Relaxed structures from a DFT study of the reaction O-InMe2* + H → O-InMe(CH2)* + H2 (hydrogen abstraction by a radical; following O-H* + InMe3 → O-InMe2* + CH4; the grafted In is bonded to one O and one OH of the surface) on α-cristobalite SiO2(101) with 4.9 single silanols per nm²

They can include metastable forms, forms that only their symmetry keeps from distorting, and reference structures, such as a clean host or a free molecule. Many lattices were held, and may come from another functional. Learned potentials proposed many of the starting structures, and made any amorphous part.

A slab (2 C, 20 H, 1 In, 64 O and 32 Si atoms, net moment 1 μB), relaxed in r2SCAN+rVV10 with the first 40 atoms held:
119
Lattice="12.8567 0 0 -2.0524 12.6918 0 0 0 25" pbc="T T F"
H 7.08 2.814 6
H 3.353 5.987 6
H -0.375 9.16 6
H 8.755 12.333 6
H 1.73 0.184 6.474
H 10.859 3.357 6.474
H 7.132 6.53 6.474
H 3.405 9.703 6.474
O 5.86 1.102 7.332
O 2.133 4.275 7.332
O 11.262 7.448 7.332
O 7.535 10.621 7.332
Si 6.589 2.542 7.355
Si 2.862 5.715 7.355
Si -0.866 8.888 7.355
Si 8.264 12.061 7.355
Si 2.254 0.294 7.843
O 9.266 0.518 7.774
Si 11.383 3.467 7.843
O 5.539 3.691 7.774
Si 7.656 6.64 7.843
O 1.812 6.864 7.774
Si 3.929 9.813 7.843
O 10.942 10.037 7.774
O 0 2.816 7.898
O 9.129 5.989 7.898
O 5.402 9.162 7.898
O 1.675 12.335 7.898
Si 5.232 0.017 8.345
O 2.383 1.84 8.29
Si 1.505 3.19 8.345
O 11.512 5.013 8.29
Si 10.634 6.363 8.345
O 7.785 8.186 8.29
Si 6.907 9.536 8.345
O 4.058 11.358 8.29
O 7.806 2.577 8.414
O 4.078 5.75 8.414
O 0.351 8.923 8.414
O 9.48 12.096 8.414
Si 9.105 1.719 8.854
O 10.408 2.674 8.867
Si 5.377 4.892 8.858
O 6.682 5.846 8.867
Si 1.651 8.07 8.862
O 2.96 9.017 8.864
Si 10.778 11.238 8.854
O -0.775 12.192 8.865
O 5.279 0.642 9.829
O 1.521 3.83 9.824
O 10.649 6.997 9.828
O 6.948 10.177 9.819
O 10.547 10.668 10.347
O 8.906 1.15 10.357
O 5.172 4.338 10.366
O 1.457 7.55 10.382
Si 4.558 0.383 11.245
O 0.026 2.182 11.228
O 9.169 5.337 11.236
O 5.467 8.489 11.197
Si 6.247 9.91 11.236
O 1.703 11.675 11.192
Si 0.836 3.588 11.259
Si 9.961 6.753 11.261
O 3.565 1.625 11.53
O 5.213 11.116 11.537
O -0.162 4.816 11.587
O 8.942 7.965 11.586
Si 9.355 1.358 11.9
Si 5.605 4.533 11.917
Si 1.887 7.783 11.932
Si 11.028 10.875 11.881
O -0.364 10.261 12.099
O 10.827 0.768 12.169
O 7.088 3.952 12.174
O 3.364 7.181 12.193
O 9.441 2.921 12.296
O 5.695 6.096 12.323
O -1.717 12.445 12.257
O 5.708 0.384 12.4
Si 12.381 1.141 12.377
O 1.991 3.581 12.391
Si 8.639 4.318 12.39
O 11.111 6.771 12.399
Si 4.923 7.51 12.382
O 1.987 9.332 12.367
O 7.382 9.946 12.388
Si 1.156 10.737 12.426
Si 3.305 2.691 12.722
Si -0.408 5.925 12.744
Si 8.71 9.084 12.736
Si 4.991 12.223 12.692
O 8.298 0.537 12.823
O 4.562 3.709 12.845
O 0.838 6.949 12.849
O 9.97 10.091 12.831
O -0.223 1.839 13.831
O 8.886 5.027 13.84
O 5.219 8.279 13.799
O 1.348 11.553 13.782
H 3.145 0.906 14.045
H 0.692 1.792 14.149
O 2.962 1.865 14.082
H 6.132 8.206 14.121
O 8.349 8.348 14.147
H 4.996 10.448 14.066
O 4.726 11.384 14.099
H 9.797 4.987 14.168
O -0.746 5.175 14.152
H -0.408 4.278 14.268
H 8.696 7.457 14.282
H 2.108 8.527 15.217
In 2.67 11.291 15.404
H 5.515 1.161 15.599
C 2.719 9.222 15.789
C 4.969 0.521 16.295
H 4.003 0.983 16.5
H 3.33 8.76 16.559
H 5.533 0.44 17.224

A slab (2 C, 20 H, 1 In, 64 O and 32 Si atoms, net moment 1 μB), relaxed in r2SCAN+rVV10 with the first 40 atoms held:
119
Lattice="12.8567 0 0 -2.0524 12.6918 0 0 0 25" pbc="T T F"
H 7.08 2.814 6
H 3.353 5.987 6
H -0.375 9.16 6
H 8.755 12.333 6
H 1.73 0.184 6.474
H 10.859 3.357 6.474
H 7.132 6.53 6.474
H 3.405 9.703 6.474
O 5.86 1.102 7.332
O 2.133 4.275 7.332
O 11.262 7.448 7.332
O 7.535 10.621 7.332
Si 6.589 2.542 7.355
Si 2.862 5.715 7.355
Si -0.866 8.888 7.355
Si 8.264 12.061 7.355
Si 2.254 0.294 7.843
O 9.266 0.518 7.774
Si 11.383 3.467 7.843
O 5.539 3.691 7.774
Si 7.656 6.64 7.843
O 1.812 6.864 7.774
Si 3.929 9.813 7.843
O 10.942 10.037 7.774
O 0 2.816 7.898
O 9.129 5.989 7.898
O 5.402 9.162 7.898
O 1.675 12.335 7.898
Si 5.232 0.017 8.345
O 2.383 1.84 8.29
Si 1.505 3.19 8.345
O 11.512 5.013 8.29
Si 10.634 6.363 8.345
O 7.785 8.186 8.29
Si 6.907 9.536 8.345
O 4.058 11.358 8.29
O 7.806 2.577 8.414
O 4.078 5.75 8.414
O 0.351 8.923 8.414
O 9.48 12.096 8.414
Si 9.106 1.719 8.853
O 10.408 2.675 8.867
Si 5.377 4.892 8.859
O 6.681 5.846 8.867
Si 1.651 8.07 8.862
O 2.96 9.017 8.864
Si 10.778 11.238 8.853
O -0.776 12.193 8.866
O 5.281 0.644 9.828
O 1.519 3.831 9.824
O 10.646 6.997 9.828
O 6.947 10.176 9.82
O 10.547 10.664 10.344
O 8.911 1.147 10.355
O 5.172 4.336 10.367
O 1.457 7.555 10.384
Si 4.556 0.384 11.243
O 0.019 2.192 11.236
O 9.163 5.345 11.242
O 5.468 8.49 11.203
Si 6.246 9.912 11.238
O 1.703 11.675 11.187
Si 0.833 3.595 11.261
Si 9.958 6.76 11.262
O 3.561 1.625 11.525
O 5.211 11.118 11.538
O -0.159 4.827 11.589
O 8.941 7.974 11.587
Si 9.359 1.36 11.897
Si 5.605 4.528 11.919
Si 1.887 7.789 11.934
Si 11.029 10.878 11.876
O -0.365 10.26 12.098
O 10.829 0.768 12.178
O 7.088 3.95 12.179
O 3.362 7.184 12.197
O -1.712 12.449 12.242
O 9.446 2.923 12.286
O 5.69 6.092 12.325
O 5.705 0.385 12.4
Si 12.384 1.142 12.38
O 1.991 3.586 12.391
Si 8.639 4.318 12.392
O 11.107 6.779 12.401
Si 4.922 7.508 12.385
O 1.988 9.338 12.372
O 7.379 9.952 12.392
Si 1.154 10.741 12.423
Si 3.301 2.689 12.719
Si -0.41 5.936 12.746
Si 8.71 9.094 12.738
Si 4.992 12.23 12.689
O 8.298 0.544 12.82
O 4.563 3.702 12.846
O 9.969 10.101 12.831
O 0.836 6.96 12.853
O -0.211 1.822 13.84
O 8.89 5.014 13.847
O 5.218 8.271 13.805
O 1.339 11.565 13.776
H 3.128 0.895 14.03
H 0.709 1.781 14.145
O 2.95 1.856 14.073
H 6.132 8.2 14.126
O 8.349 8.361 14.15
H 5.004 10.459 14.07
O 4.733 11.395 14.099
H 9.804 4.976 14.168
O -0.753 5.19 14.155
H -0.381 4.311 14.297
H 8.72 7.483 14.303
H 2.107 8.568 15.235
In 2.68 11.33 15.389
H 5.373 1.249 15.464
C 2.735 9.263 15.787
C 4.998 0.576 16.237
H 3.359 8.804 16.549
H 4.053 0.974 16.609
H 5.717 0.532 17.056

A slab (2 C, 20 H, 1 In, 64 O and 32 Si atoms, net moment 1 μB), relaxed in r2SCAN+rVV10 with the first 40 atoms held:
119
Lattice="12.8567 0 0 -2.0524 12.6918 0 0 0 25" pbc="T T F"
H 7.08 2.814 6
H 3.353 5.987 6
H -0.375 9.16 6
H 8.755 12.333 6
H 1.73 0.184 6.474
H 10.859 3.357 6.474
H 7.132 6.53 6.474
H 3.405 9.703 6.474
O 5.86 1.102 7.332
O 2.133 4.275 7.332
O 11.262 7.448 7.332
O 7.535 10.621 7.332
Si 6.589 2.542 7.355
Si 2.862 5.715 7.355
Si -0.866 8.888 7.355
Si 8.264 12.061 7.355
Si 2.254 0.294 7.843
O 9.266 0.518 7.774
Si 11.383 3.467 7.843
O 5.539 3.691 7.774
Si 7.656 6.64 7.843
O 1.812 6.864 7.774
Si 3.929 9.813 7.843
O 10.942 10.037 7.774
O 0 2.816 7.898
O 9.129 5.989 7.898
O 5.402 9.162 7.898
O 1.675 12.335 7.898
Si 5.232 0.017 8.345
O 2.383 1.84 8.29
Si 1.505 3.19 8.345
O 11.512 5.013 8.29
Si 10.634 6.363 8.345
O 7.785 8.186 8.29
Si 6.907 9.536 8.345
O 4.058 11.358 8.29
O 7.806 2.577 8.414
O 4.078 5.75 8.414
O 0.351 8.923 8.414
O 9.48 12.096 8.414
Si 9.105 1.719 8.854
O 10.408 2.675 8.867
Si 5.377 4.892 8.859
O 6.681 5.846 8.867
Si 1.652 8.07 8.861
O 2.96 9.017 8.865
Si 10.777 11.238 8.853
O -0.775 12.192 8.866
O 5.281 0.645 9.828
O 1.519 3.829 9.825
O 10.648 6.997 9.828
O 6.947 10.176 9.82
O 10.543 10.666 10.344
O 8.909 1.148 10.355
O 5.172 4.335 10.365
O 1.458 7.548 10.381
Si 4.557 0.382 11.243
O 0.025 2.184 11.236
O 9.169 5.338 11.24
O 5.471 8.487 11.201
Si 6.248 9.909 11.238
O 1.703 11.674 11.181
Si 0.836 3.59 11.262
Si 9.961 6.754 11.262
O 3.562 1.622 11.529
O 5.213 11.114 11.54
O -0.159 4.819 11.591
O 8.942 7.966 11.589
Si 9.359 1.357 11.898
Si 5.607 4.527 11.916
Si 1.891 7.784 11.929
Si 11.028 10.873 11.877
O -0.365 10.254 12.087
O 10.83 0.764 12.172
O 7.09 3.947 12.173
O 3.366 7.181 12.194
O 9.447 2.919 12.292
O 5.695 6.09 12.323
O -1.712 12.443 12.25
O 5.706 0.381 12.4
Si 12.384 1.137 12.38
O 1.994 3.583 12.392
Si 8.641 4.314 12.391
O 11.111 6.774 12.4
Si 4.926 7.506 12.384
O 1.989 9.335 12.36
O 7.383 9.949 12.39
Si 1.153 10.735 12.413
Si 3.305 2.688 12.721
Si -0.407 5.931 12.746
Si 8.711 9.087 12.738
Si 4.993 12.225 12.691
O 8.299 0.54 12.82
O 4.566 3.702 12.845
O 0.841 6.955 12.849
O 9.972 10.092 12.831
O -0.217 1.823 13.838
O 8.887 5.016 13.844
O 5.224 8.268 13.804
O 1.336 11.556 13.769
H 3.138 0.902 14.041
O 2.96 1.862 14.081
H 6.137 8.192 14.125
H 5.01 10.459 14.077
O 4.731 11.393 14.102
H 0.7 1.778 14.152
H 9.798 4.975 14.172
O -0.746 5.188 14.157
O 8.35 8.355 14.151
H -0.383 4.305 14.293
H 8.714 7.474 14.299
H 2.134 8.517 15.138
In 2.666 11.283 15.382
H 5.335 1.203 15.532
C 2.743 9.206 15.719
C 4.942 0.511 16.279
H 3.366 8.733 16.473
H 3.982 0.892 16.627
H 5.635 0.459 17.119
